Relaxed structures from a DFT study of the Si vacancy at the Si core of the basal 30° Shockley partial in SiC (P63mc)

They can include metastable forms and reference structures, such as a clean host or a free molecule. Learned potentials proposed many of the starting structures, and made any amorphous part.

The defect in the dipole's cell (C448Si447, charge +1, net moment 1 μB), relaxed in r2SCAN:
895
Lattice="19.1785 -20.1684 -0.681 18.2296 20.1684 0.7312 0 0 12.3107" pbc="T T T"
Si 11.869 0.265 0.046
Si 20.841 -2.181 0.131
C 15.403 -0.328 0.085
C 17.261 -17.957 0.194
Si 20.83 -17.331 0.198
C 20.907 -5.337 0.242
Si 19.113 -4.719 0.23
C 19.073 -2.821 0.156
C 24.459 -2.766 0.202
Si 15.496 -2.217 0.192
C 15.545 -15.435 0.285
C 20.882 -15.44 0.252
Si 19.109 -14.807 0.262
C 19.137 -12.911 0.293
C 24.498 -12.924 0.319
Si 15.581 -12.287 0.325
Si 20.922 -12.287 0.295
C 15.589 -10.403 0.326
C 20.93 -10.393 0.307
Si 17.366 -9.769 0.304
Si 22.712 -9.758 0.33
C 17.361 -7.876 0.287
C 22.707 -7.853 0.326
Si 15.581 -7.259 0.3
Si 20.92 -7.234 0.287
C 15.564 -5.374 0.272
Si 13.782 -4.755 0.312
Si 24.484 -4.69 0.292
C 13.746 -2.862 0.275
Si 10.249 -2.318 0.337
Si 26.242 -2.159 0.35
C 13.8 -12.906 0.361
C 10.251 -10.401 0.423
C 26.285 -10.399 0.392
Si 12.031 -9.779 0.374
C 12.03 -7.896 0.356
Si 10.25 -7.288 0.416
Si 26.284 -7.214 0.407
C 10.248 -5.416 0.421
C 26.283 -5.294 0.386
Si 28.069 -9.768 0.459
C 28.065 -7.852 0.488
Si 8.477 -4.786 0.495
C 8.486 -2.907 0.536
C 31.668 -5.349 0.607
Si 29.893 -4.7 0.559
C 29.932 -2.802 0.622
Si 8.665 0.248 0.593
C 3.215 -2.845 0.668
Si 4.995 -2.222 0.652
Si 31.748 -2.194 0.7
C 5.069 -0.327 0.75
C 31.856 -0.298 0.837
Si 3.32 0.313 0.78
Si 35.412 0.322 0.841
Si 30.122 0.351 0.915
C 3.42 2.204 0.876
Si 7.047 2.788 0.94
C 8.845 2.115 0.991
C 30.186 2.24 1.019
Si 33.732 2.846 0.962
C 7.087 4.687 0.999
Si 5.3 5.34 0.968
Si 7.109 7.862 1.046
Si 28.46 2.944 1.129
C 28.472 4.798 1.145
Si 10.695 5.298 1.125
Si 32.012 5.374 1.066
C 10.687 7.214 1.128
Si 26.692 5.388 1.214
C 26.698 7.271 1.216
Si 12.469 7.854 1.209
Si 28.478 7.894 1.164
C 12.461 9.756 1.22
Si 24.923 10.395 1.223
C 24.926 12.276 1.221
C 25.019 2.167 1.273
C 12.496 4.685 1.259
C 23.19 4.731 1.31
Si 16.075 5.351 1.326
Si 21.405 5.365 1.334
C 16.05 7.247 1.283
C 21.384 7.257 1.304
Si 17.825 7.877 1.302
Si 23.152 7.89 1.276
C 17.815 9.765 1.292
C 23.147 9.77 1.261
Si 14.246 10.39 1.264
Si 19.593 10.398 1.29
C 14.249 12.292 1.286
C 19.6 12.292 1.299
Si 12.47 12.923 1.256
Si 17.824 12.915 1.31
Si 23.156 12.907 1.268
C 17.848 14.805 1.342
C 23.171 14.79 1.301
Si 16.077 15.439 1.344
Si 21.407 15.431 1.338
C 14.341 2.19 1.42
C 19.712 2.218 1.416
Si 12.523 2.786 1.353
Si 17.919 2.838 1.42
Si 23.228 2.841 1.352
C 17.866 4.726 1.353
C 16.125 17.335 1.406
Si 17.917 17.964 1.421
C 23.381 -0.314 1.507
Si 19.833 0.327 1.517
Si 25.129 0.257 1.478
C 17.993 19.86 1.499
C 18.081 -0.317 1.564
Si 14.456 0.299 1.598
C 19.924 -17.958 1.723
Si 18.16 -17.328 1.741
C 16.403 -2.842 1.73
C 21.737 -2.821 1.699
Si 18.161 -2.206 1.683
Si 23.5 -2.193 1.705
C 12.666 -0.351 1.694
C 18.209 -15.438 1.795
Si 16.441 -14.804 1.824
Si 21.788 -14.813 1.801
C 21.815 -12.913 1.832
Si 18.248 -12.288 1.836
C 18.258 -10.398 1.842
Si 20.037 -9.763 1.842
C 14.692 -7.881 1.848
C 20.032 -7.864 1.828
Si 18.248 -7.249 1.819
C 18.23 -5.359 1.78
C 23.586 -5.324 1.829
Si 16.444 -4.736 1.792
Si 21.783 -4.715 1.782
Si 12.83 -2.234 1.807
C 16.466 -12.912 1.855
Si 12.917 -12.279 1.909
Si 23.603 -12.292 1.856
C 12.922 -10.402 1.905
C 23.607 -10.392 1.875
Si 14.698 -9.772 1.867
Si 25.391 -9.76 1.923
C 25.387 -7.845 1.934
Si 12.911 -7.267 1.883
Si 23.598 -7.227 1.87
C 12.894 -5.38 1.867
Si 11.113 -4.759 1.943
Si 27.198 -4.681 1.94
C 27.227 -2.751 1.894
Si 9.36 -9.78 1.97
C 9.359 -7.903 1.96
Si 7.587 -7.279 2.02
Si 28.967 -7.231 2.047
C 7.596 -5.403 2.044
C 11.068 -2.832 1.951
C 28.979 -5.323 2.069
Si 5.836 -4.751 2.105
Si 7.663 -2.259 2.118
Si 32.578 -4.723 2.169
C 5.873 -2.857 2.165
C 32.624 -2.824 2.238
Si 2.343 -2.208 2.218
Si 29.06 -2.17 2.17
C 7.823 -0.367 2.196
Si 34.426 -2.201 2.273
C 2.412 -0.313 2.296
Si 0.66 0.32 2.319
Si 6.022 0.287 2.279
C 34.505 -0.305 2.368
Si 32.747 0.331 2.406
Si 27.607 0.528 2.375
C 6.122 2.176 2.447
Si 4.34 2.821 2.433
C 29.247 -0.293 2.451
C 32.832 2.218 2.495
C 4.39 4.715 2.491
Si 9.779 2.727 2.621
Si 31.082 2.861 2.563
C 9.789 4.647 2.628
C 31.114 4.746 2.609
Si 7.998 5.31 2.563
C 8.005 7.224 2.59
C 27.612 2.343 2.697
Si 29.358 5.404 2.682
C 29.367 7.282 2.693
Si 9.79 7.85 2.658
C 9.784 9.757 2.687
Si 25.848 2.889 2.801
C 25.816 4.762 2.776
Si 13.393 5.33 2.8
Si 24.049 5.388 2.833
C 13.373 7.232 2.762
C 18.719 7.254 2.847
C 24.039 7.271 2.812
Si 15.151 7.867 2.811
Si 20.491 7.883 2.841
Si 25.812 7.893 2.765
C 15.141 9.76 2.809
C 20.483 9.768 2.826
C 25.812 9.767 2.751
Si 11.568 10.391 2.751
Si 16.922 10.395 2.829
Si 22.259 10.4 2.805
C 11.569 12.299 2.78
C 16.928 12.292 2.844
C 22.265 12.288 2.809
Si 15.149 12.915 2.835
Si 20.492 12.914 2.838
C 11.607 2.136 2.896
C 22.363 2.221 2.912
Si 15.239 2.824 2.946
Si 20.578 2.848 2.941
C 15.19 4.714 2.865
C 20.528 4.733 2.885
Si 18.743 5.361 2.885
C 15.173 14.809 2.868
C 20.513 14.801 2.871
Si 18.745 15.436 2.891
C 18.789 17.33 2.95
C 26.069 -0.283 3.042
Si 22.459 0.334 3.037
C 17.041 2.206 2.968
C 15.412 -0.333 3.127
C 20.715 -0.311 3.08
Si 17.159 0.312 3.08
C 19.056 -2.831 3.239
Si 20.818 -2.199 3.215
C 17.26 -17.956 3.271
Si 20.831 -17.332 3.274
C 20.883 -15.44 3.329
Si 19.109 -14.808 3.339
C 15.565 -5.374 3.346
C 20.898 -5.351 3.326
Si 19.106 -4.727 3.311
C 13.747 -2.866 3.331
C 24.452 -2.794 3.279
Si 15.496 -2.221 3.256
Si 26.243 -2.15 3.348
Si 11.793 0.255 3.295
C 15.544 -15.435 3.361
C 13.8 -12.906 3.438
C 19.137 -12.911 3.37
C 24.496 -12.921 3.397
Si 15.58 -12.287 3.4
Si 20.922 -12.287 3.372
C 15.589 -10.403 3.4
C 20.929 -10.394 3.385
Si 12.033 -9.777 3.45
Si 17.367 -9.77 3.381
Si 22.712 -9.761 3.408
C 12.031 -7.895 3.433
C 17.362 -7.876 3.363
C 22.706 -7.857 3.404
Si 15.582 -7.26 3.377
Si 20.917 -7.242 3.368
Si 13.784 -4.758 3.383
Si 24.479 -4.697 3.373
C 10.252 -10.396 3.5
C 26.285 -10.4 3.471
Si 28.069 -9.77 3.537
Si 10.25 -7.289 3.484
Si 26.284 -7.218 3.487
C 10.247 -5.418 3.491
C 26.282 -5.305 3.463
C 28.066 -7.856 3.566
Si 8.475 -4.792 3.584
Si 29.894 -4.703 3.644
C 8.474 -2.918 3.646
Si 10.229 -2.317 3.598
C 31.669 -5.35 3.686
C 3.216 -2.844 3.74
C 29.933 -2.801 3.717
Si 4.996 -2.221 3.721
Si 31.745 -2.188 3.788
C 5.078 -0.326 3.794
Si 3.324 0.313 3.837
Si 8.592 0.262 3.842
C 31.84 -0.293 3.938
Si 35.412 0.322 3.92
Si 30.086 0.355 4.016
C 3.422 2.203 3.951
Si 7.033 2.803 4.026
Si 33.731 2.846 4.039
Si 5.296 5.344 4.047
C 8.81 2.139 4.087
C 30.195 2.238 4.108
C 7.079 4.697 4.079
Si 32.011 5.374 4.143
Si 7.108 7.861 4.124
C 10.218 -0.506 4.16
Si 28.467 2.917 4.227
C 28.475 4.789 4.234
Si 10.697 5.297 4.199
C 10.688 7.213 4.205
Si 28.48 7.9 4.241
C 12.501 4.689 4.33
Si 26.703 5.404 4.301
C 26.702 7.282 4.296
Si 12.47 7.852 4.287
C 12.462 9.754 4.299
C 23.147 9.773 4.337
Si 14.246 10.39 4.342
Si 24.924 10.396 4.299
C 24.927 12.277 4.297
Si 12.471 12.922 4.334
Si 23.156 12.907 4.343
C 24.994 2.251 4.37
Si 12.536 2.796 4.425
Si 23.22 2.866 4.432
C 17.863 4.725 4.431
C 23.178 4.749 4.387
Si 16.073 5.349 4.403
Si 21.4 5.374 4.411
C 16.049 7.246 4.361
C 21.381 7.263 4.382
Si 17.824 7.877 4.38
Si 23.149 7.895 4.353
C 17.815 9.766 4.369
Si 19.593 10.399 4.367
C 14.25 12.292 4.364
C 19.6 12.292 4.377
Si 17.824 12.915 4.388
C 17.848 14.805 4.421
C 23.171 14.791 4.373
Si 16.077 15.439 4.422
Si 21.407 15.431 4.413
Si 25.095 0.366 4.518
C 14.359 2.191 4.491
C 19.706 2.215 4.494
Si 17.914 2.836 4.498
C 16.125 17.335 4.484
Si 17.917 17.964 4.499
C 18.048 -0.319 4.649
C 23.358 -0.295 4.582
Si 19.801 0.322 4.605
C 17.992 19.86 4.578
Si 14.542 0.298 4.66
C 19.926 -17.959 4.8
Si 18.161 -17.329 4.819
C 16.387 -2.841 4.81
C 21.734 -2.82 4.773
Si 18.146 -2.208 4.764
Si 23.501 -2.179 4.772
C 12.851 -0.366 4.75
C 18.209 -15.439 4.873
Si 16.44 -14.805 4.902
Si 21.785 -14.809 4.879
C 16.465 -12.912 4.932
C 21.813 -12.91 4.91
Si 18.247 -12.288 4.914
Si 23.602 -12.291 4.934
C 18.256 -10.399 4.92
Si 14.704 -9.777 4.945
Si 20.036 -9.765 4.921
C 14.705 -7.893 4.926
C 20.029 -7.868 4.909
Si 18.245 -7.25 4.898
Si 23.596 -7.23 4.949
C 12.928 -5.419 4.944
C 18.224 -5.361 4.861
C 23.582 -5.334 4.907
Si 16.437 -4.736 4.872
Si 21.783 -4.717 4.859
C 27.196 -2.738 4.946
Si 12.876 -2.261 4.881
Si 12.919 -12.275 4.987
C 12.925 -10.398 4.982
C 23.607 -10.392 4.955
Si 9.363 -9.774 5.049
Si 25.391 -9.758 5.003
C 9.363 -7.894 5.038
C 25.387 -7.843 5.015
Si 12.929 -7.287 4.961
Si 11.154 -4.838 5.017
Si 27.189 -4.664 5.012
C 11.169 -3.009 5.02
Si 7.586 -7.28 5.099
Si 28.964 -7.227 5.124
C 7.588 -5.407 5.125
C 28.971 -5.321 5.147
Si 5.826 -4.757 5.183
Si 32.579 -4.723 5.248
C 5.841 -2.87 5.244
Si 7.6 -2.252 5.2
Si 29.017 -2.147 5.248
C 32.628 -2.826 5.317
Si 2.35 -2.208 5.296
C 7.613 -0.358 5.297
Si 34.427 -2.2 5.351
C 2.43 -0.312 5.372
C 34.512 -0.305 5.446
Si 0.667 0.318 5.397
Si 5.926 0.303 5.37
C 29.138 -0.259 5.53
Si 32.759 0.332 5.478
C 6.097 2.189 5.527
Si 4.329 2.833 5.513
C 32.838 2.22 5.575
Si 31.09 2.865 5.64
C 4.384 4.723 5.569
Si 8 5.311 5.64
Si 9.798 2.74 5.688
C 9.795 4.654 5.705
C 31.118 4.75 5.687
C 8.005 7.224 5.668
Si 9.79 7.849 5.736
C 27.581 2.362 5.778
Si 29.364 5.419 5.754
C 13.371 7.23 5.842
C 29.37 7.292 5.769
Si 25.813 7.901 5.844
C 9.784 9.757 5.765
C 25.814 9.774 5.83
Si 11.567 10.392 5.829
C 10.245 -0.515 5.9
Si 25.831 2.93 5.878
C 15.188 4.713 5.946
C 25.814 4.794 5.861
Si 13.391 5.326 5.881
Si 24.044 5.403 5.909
C 18.718 7.256 5.925
C 24.037 7.283 5.89
Si 15.15 7.866 5.889
Si 20.489 7.886 5.918
C 15.14 9.76 5.887
C 20.483 9.771 5.904
Si 16.922 10.395 5.907
Si 22.259 10.402 5.882
C 11.567 12.301 5.858
C 16.928 12.292 5.922
C 22.266 12.291 5.886
Si 15.149 12.915 5.913
Si 20.493 12.915 5.916
C 15.174 14.808 5.946
C 20.514 14.802 5.949
C 11.638 2.154 5.955
C 22.355 2.231 5.989
Si 15.235 2.823 6.027
Si 20.573 2.851 6.018
C 20.524 4.737 5.961
Si 18.741 5.363 5.962
Si 18.746 15.437 5.969
C 18.792 17.332 6.027
C 25.93 -0.287 6.064
Si 22.448 0.339 6.103
C 17.037 2.207 6.051
C 15.403 -0.329 6.242
C 20.707 -0.31 6.159
Si 11.871 0.265 6.202
Si 17.152 0.313 6.184
Si 27.566 0.55 6.169
C 17.261 -17.956 6.35
C 19.054 -2.831 6.315
Si 15.496 -2.218 6.349
Si 20.816 -2.198 6.29
Si 20.83 -17.331 6.354
C 15.544 -15.435 6.441
C 20.882 -15.44 6.407
Si 19.108 -14.807 6.417
C 19.136 -12.911 6.448
C 17.362 -7.876 6.444
Si 20.917 -7.241 6.447
C 15.564 -5.374 6.429
C 20.898 -5.349 6.405
Si 19.105 -4.726 6.388
Si 24.47 -4.694 6.448
C 13.746 -2.862 6.431
C 24.427 -2.799 6.351
Si 26.195 -2.131 6.388
C 13.799 -12.905 6.517
C 24.498 -12.923 6.475
Si 15.58 -12.287 6.48
Si 20.922 -12.287 6.451
C 15.589 -10.403 6.481
C 20.929 -10.393 6.464
C 26.285 -10.399 6.55
Si 12.034 -9.776 6.529
Si 17.367 -9.77 6.46
Si 22.711 -9.759 6.487
C 12.031 -7.894 6.511
C 22.705 -7.856 6.484
Si 15.581 -7.259 6.456
C 26.279 -5.286 6.543
Si 13.782 -4.756 6.467
Si 10.25 -2.318 6.493
C 10.254 -10.395 6.579
Si 28.068 -9.766 6.615
C 28.064 -7.85 6.644
Si 10.251 -7.287 6.571
Si 26.284 -7.205 6.566
C 10.248 -5.415 6.576
Si 8.477 -4.786 6.651
Si 29.889 -4.694 6.716
C 8.486 -2.907 6.691
Si 8.665 0.248 6.748
C 31.665 -5.346 6.763
C 3.215 -2.844 6.823
C 29.924 -2.794 6.783
Si 4.995 -2.222 6.807
Si 31.742 -2.19 6.859
C 5.069 -0.327 6.905
Si 3.32 0.313 6.935
C 31.858 -0.295 7.003
Si 35.411 0.322 6.998
C 3.42 2.204 7.032
Si 30.122 0.352 7.078
C 8.845 2.115 7.146
Si 7.047 2.788 7.096
Si 33.732 2.846 7.119
Si 5.3 5.34 7.124
C 30.192 2.245 7.18
C 7.087 4.687 7.155
Si 32.011 5.375 7.222
Si 7.109 7.862 7.202
Si 28.475 2.977 7.289
C 28.483 4.827 7.309
Si 10.695 5.298 7.28
C 10.687 7.214 7.284
Si 28.482 7.901 7.322
C 24.984 2.262 7.439
C 12.496 4.685 7.415
Si 26.703 5.418 7.381
C 16.049 7.247 7.439
C 26.702 7.292 7.378
Si 12.469 7.854 7.365
Si 23.148 7.898 7.432
C 12.461 9.756 7.377
C 17.815 9.767 7.447
C 23.146 9.775 7.416
Si 14.245 10.391 7.42
Si 19.593 10.4 7.446
Si 24.924 10.396 7.378
C 14.248 12.293 7.442
C 24.926 12.277 7.376
Si 12.468 12.925 7.411
Si 23.156 12.907 7.423
Si 12.523 2.786 7.509
Si 23.213 2.878 7.505
C 17.863 4.728 7.509
C 23.175 4.759 7.462
Si 16.073 5.351 7.481
Si 21.396 5.378 7.488
C 21.379 7.266 7.459
Si 17.824 7.878 7.458
C 19.6 12.293 7.455
Si 17.824 12.916 7.465
C 17.848 14.806 7.498
C 23.171 14.79 7.456
Si 16.077 15.439 7.5
Si 21.407 15.431 7.493
Si 25.048 0.377 7.593
C 14.342 2.19 7.575
C 19.704 2.219 7.572
Si 17.914 2.839 7.576
C 16.125 17.335 7.563
Si 17.917 17.965 7.577
C 18.072 -0.319 7.732
C 23.335 -0.292 7.665
Si 19.818 0.327 7.687
C 17.992 19.86 7.654
Si 18.158 -2.207 7.844
Si 23.496 -2.174 7.846
C 12.667 -0.351 7.85
Si 14.456 0.299 7.755
C 19.924 -17.958 7.878
Si 18.161 -17.327 7.897
C 18.23 -5.359 7.942
Si 21.782 -4.711 7.937
C 16.401 -2.843 7.889
C 21.732 -2.816 7.852
C 18.209 -15.438 7.951
Si 16.441 -14.804 7.979
Si 21.788 -14.813 7.956
C 16.466 -12.912 8.01
C 21.815 -12.912 7.988
Si 18.248 -12.287 7.992
Si 23.603 -12.29 8.012
C 18.258 -10.398 7.998
C 23.608 -10.39 8.032
Si 14.699 -9.771 8.023
Si 20.037 -9.763 8
C 14.693 -7.88 8.004
C 20.032 -7.863 7.99
Si 12.911 -7.267 8.039
Si 18.247 -7.248 7.977
Si 23.596 -7.224 8.029
C 12.894 -5.38 8.023
C 23.582 -5.326 7.989
Si 16.443 -4.737 7.951
C 27.176 -2.653 8.033
Si 12.83 -2.234 7.963
Si 12.919 -12.277 8.067
C 12.924 -10.4 8.06
Si 9.361 -9.778 8.127
Si 25.392 -9.755 8.08
C 9.36 -7.902 8.116
C 25.387 -7.838 8.092
Si 11.113 -4.759 8.099
Si 27.178 -4.623 8.093
C 11.069 -2.832 8.106
Si 7.587 -7.278 8.175
Si 28.958 -7.215 8.2
C 7.596 -5.403 8.2
C 28.962 -5.3 8.223
Si 5.836 -4.751 8.261
Si 32.576 -4.72 8.325
C 5.873 -2.857 8.32
Si 7.663 -2.259 8.273
Si 29.032 -2.14 8.322
C 32.621 -2.822 8.395
Si 2.344 -2.208 8.374
Si 34.424 -2.2 8.429
C 7.823 -0.367 8.352
Si 6.021 0.288 8.434
C 2.413 -0.313 8.451
C 34.507 -0.305 8.527
Si 0.66 0.32 8.475
C 29.228 -0.274 8.628
Si 32.749 0.331 8.564
Si 27.572 0.574 8.554
C 6.122 2.176 8.602
Si 4.34 2.821 8.588
C 4.39 4.715 8.646
C 32.835 2.219 8.654
Si 31.085 2.862 8.721
Si 7.998 5.311 8.718
C 8.005 7.224 8.746
C 27.607 2.39 8.846
Si 9.779 2.728 8.776
C 9.789 4.647 8.784
C 31.117 4.748 8.768
Si 29.362 5.413 8.844
Si 9.79 7.851 8.813
C 9.783 9.759 8.843
Si 25.838 2.921 8.941
C 25.814 4.786 8.94
C 13.372 7.233 8.919
C 29.369 7.289 8.855
Si 25.812 7.9 8.925
C 25.813 9.772 8.91
Si 11.565 10.396 8.907
C 11.562 12.308 8.935
C 15.19 4.715 9.021
C 20.523 4.739 9.039
Si 13.393 5.33 8.956
Si 18.74 5.364 9.04
Si 24.046 5.4 8.984
C 18.717 7.257 9.003
C 24.038 7.28 8.967
Si 15.151 7.867 8.967
Si 20.489 7.885 8.997
C 15.14 9.761 8.965
C 20.483 9.77 8.983
Si 16.922 10.396 8.985
Si 22.259 10.401 8.961
C 16.927 12.293 9
C 22.265 12.289 8.965
Si 15.148 12.917 8.99
Si 20.492 12.915 8.994
C 15.172 14.81 9.024
C 20.513 14.801 9.027
Si 18.745 15.436 9.046
C 11.607 2.136 9.051
C 17.04 2.208 9.126
C 22.345 2.24 9.057
Si 15.238 2.825 9.103
Si 20.567 2.854 9.093
C 18.789 17.331 9.105
Si 17.157 0.314 9.243
Si 22.477 0.361 9.183
C 15.411 -0.332 9.287
C 20.732 -0.301 9.254
C 25.915 -0.128 9.302
C 17.261 -17.956 9.427
Si 20.831 -17.332 9.429
C 19.067 -2.824 9.399
C 24.451 -2.775 9.42
Si 15.496 -2.221 9.415
Si 20.832 -2.185 9.372
C 15.546 -15.434 9.518
C 20.883 -15.44 9.485
Si 19.109 -14.807 9.494
C 19.137 -12.911 9.526
Si 20.922 -12.286 9.528
C 20.93 -10.393 9.541
Si 17.367 -9.769 9.537
C 17.362 -7.876 9.52
Si 15.581 -7.26 9.533
Si 20.92 -7.233 9.528
C 15.565 -5.374 9.504
C 20.905 -5.335 9.49
Si 13.783 -4.758 9.54
Si 19.11 -4.72 9.469
Si 24.479 -4.675 9.523
C 13.747 -2.866 9.489
Si 26.19 -2.037 9.505
Si 11.793 0.255 9.45
C 13.801 -12.905 9.595
C 24.496 -12.92 9.552
Si 15.581 -12.287 9.556
C 15.589 -10.403 9.556
C 26.285 -10.398 9.626
Si 12.033 -9.777 9.606
Si 22.712 -9.758 9.565
C 12.031 -7.895 9.589
C 22.706 -7.853 9.563
Si 10.25 -7.289 9.64
Si 26.285 -7.201 9.641
C 10.247 -5.418 9.647
C 26.28 -5.276 9.618
C 10.252 -10.396 9.658
Si 28.068 -9.764 9.692
C 28.063 -7.846 9.721
Si 8.475 -4.792 9.739
C 31.663 -5.345 9.84
Si 29.886 -4.692 9.794
C 8.473 -2.918 9.802
Si 10.229 -2.317 9.753
C 3.216 -2.844 9.895
C 29.918 -2.795 9.865
Si 4.997 -2.221 9.876
Si 31.738 -2.186 9.941
C 5.078 -0.326 9.949
Si 3.324 0.313 9.992
Si 8.592 0.262 9.997
C 31.836 -0.292 10.097
Si 35.414 0.322 10.075
C 3.422 2.203 10.106
Si 30.079 0.358 10.163
C 8.81 2.139 10.242
Si 7.033 2.803 10.181
Si 33.733 2.847 10.195
C 7.079 4.697 10.234
Si 5.296 5.345 10.202
C 10.218 -0.506 10.315
C 24.95 0.581 10.334
C 30.191 2.239 10.265
Si 32.013 5.375 10.299
Si 7.108 7.863 10.279
Si 28.463 2.916 10.371
C 28.474 4.788 10.398
Si 10.697 5.298 10.354
C 10.688 7.214 10.36
Si 12.47 7.854 10.442
Si 28.48 7.9 10.401
C 24.963 2.124 10.452
C 12.501 4.689 10.486
C 23.183 4.744 10.536
Si 26.701 5.4 10.461
C 16.049 7.246 10.517
C 21.382 7.261 10.536
C 26.702 7.28 10.458
Si 17.824 7.877 10.536
Si 23.15 7.894 10.51
C 12.46 9.757 10.454
C 17.815 9.766 10.525
C 23.147 9.772 10.495
Si 14.245 10.392 10.498
Si 19.593 10.399 10.524
Si 24.923 10.397 10.456
C 14.247 12.294 10.52
C 19.6 12.292 10.533
C 24.927 12.278 10.453
Si 12.467 12.926 10.488
Si 17.824 12.916 10.543
Si 23.156 12.908 10.499
C 23.171 14.791 10.529
C 14.358 2.192 10.648
Si 12.536 2.797 10.58
Si 23.21 2.862 10.568
C 17.863 4.727 10.588
Si 16.073 5.35 10.559
Si 21.4 5.371 10.564
C 17.848 14.805 10.576
Si 16.077 15.439 10.577
Si 21.407 15.431 10.569
C 16.125 17.335 10.639
C 23.596 -0.165 10.702
C 19.707 2.22 10.652
Si 17.915 2.838 10.655
Si 17.917 17.964 10.654
C 17.994 19.86 10.733
C 18.059 -0.314 10.81
Si 14.54 0.299 10.817
Si 19.816 0.329 10.765
C 21.787 -2.764 10.929
Si 18.153 -2.202 10.92
Si 23.577 -2.104 10.913
C 12.85 -0.366 10.906
C 19.927 -17.959 10.956
Si 18.162 -17.329 10.975
C 18.21 -15.439 11.028
Si 21.785 -14.809 11.034
C 18.227 -5.357 11.017
Si 16.439 -4.734 11.028
Si 21.805 -4.686 11.014
C 16.392 -2.838 10.967
Si 12.875 -2.261 11.037
Si 16.442 -14.804 11.057
C 16.466 -12.911 11.088
C 21.814 -12.91 11.066
Si 12.919 -12.277 11.143
Si 18.248 -12.287 11.07
Si 23.603 -12.291 11.09
C 12.924 -10.4 11.138
C 18.257 -10.398 11.076
C 23.608 -10.391 11.11
Si 14.704 -9.777 11.1
Si 20.036 -9.763 11.076
C 14.703 -7.894 11.081
C 20.03 -7.864 11.064
Si 12.928 -7.287 11.116
Si 18.245 -7.247 11.054
Si 23.599 -7.222 11.104
C 12.928 -5.42 11.1
C 23.593 -5.318 11.064
C 27.171 -2.658 11.122
Si 9.361 -9.776 11.205
Si 25.392 -9.756 11.156
C 9.362 -7.896 11.194
C 25.388 -7.839 11.167
Si 11.153 -4.838 11.173
Si 27.175 -4.639 11.171
C 11.169 -3.009 11.176
Si 7.585 -7.28 11.255
Si 28.959 -7.219 11.278
C 7.588 -5.407 11.28
C 28.962 -5.303 11.301
Si 5.826 -4.757 11.339
Si 32.578 -4.723 11.4
C 5.841 -2.87 11.399
Si 7.6 -2.252 11.355
Si 29.019 -2.15 11.4
C 32.627 -2.826 11.468
Si 2.35 -2.208 11.451
Si 34.427 -2.201 11.504
C 7.612 -0.358 11.452
C 2.431 -0.312 11.528
Si 5.926 0.303 11.526
C 34.513 -0.306 11.6
Si 0.668 0.318 11.552
Si 32.761 0.332 11.629
C 29.115 -0.27 11.678
C 6.097 2.189 11.683
C 32.837 2.22 11.729
Si 4.329 2.833 11.668
C 4.384 4.723 11.724
Si 9.797 2.741 11.844
Si 31.089 2.865 11.792
C 31.119 4.748 11.843
Si 8 5.311 11.795
C 8.005 7.225 11.823
C 27.557 2.302 11.907
C 9.794 4.654 11.86
Si 29.364 5.412 11.911
C 29.371 7.287 11.928
Si 9.79 7.85 11.89
C 9.784 9.759 11.919
Si 25.806 2.849 11.999
C 25.801 4.736 12
Si 13.39 5.327 12.036
C 13.371 7.231 11.997
C 24.039 7.269 12.045
Si 15.15 7.866 12.045
Si 25.811 7.896 11.999
C 15.14 9.76 12.042
C 25.812 9.771 11.986
Si 11.565 10.395 11.984
Si 22.26 10.401 12.039
C 11.563 12.307 12.013
C 22.266 12.289 12.042
C 10.244 -0.515 12.056
C 11.637 2.155 12.111
C 22.367 2.242 12.142
C 15.188 4.714 12.102
C 20.529 4.735 12.117
Si 18.743 5.362 12.118
Si 24.045 5.384 12.062
C 18.72 7.255 12.08
Si 20.492 7.882 12.075
C 20.484 9.768 12.06
Si 16.922 10.395 12.062
C 16.927 12.292 12.077
Si 15.149 12.916 12.068
Si 20.493 12.915 12.072
C 15.173 14.808 12.101
C 20.515 14.802 12.104
Si 18.747 15.437 12.124
Si 22.537 0.367 12.235
C 17.038 2.208 12.207
Si 15.235 2.824 12.183
Si 20.578 2.851 12.174
C 18.793 17.332 12.183
C 20.77 -0.295 12.299
Si 17.154 0.314 12.337
Si 27.515 0.495 12.306
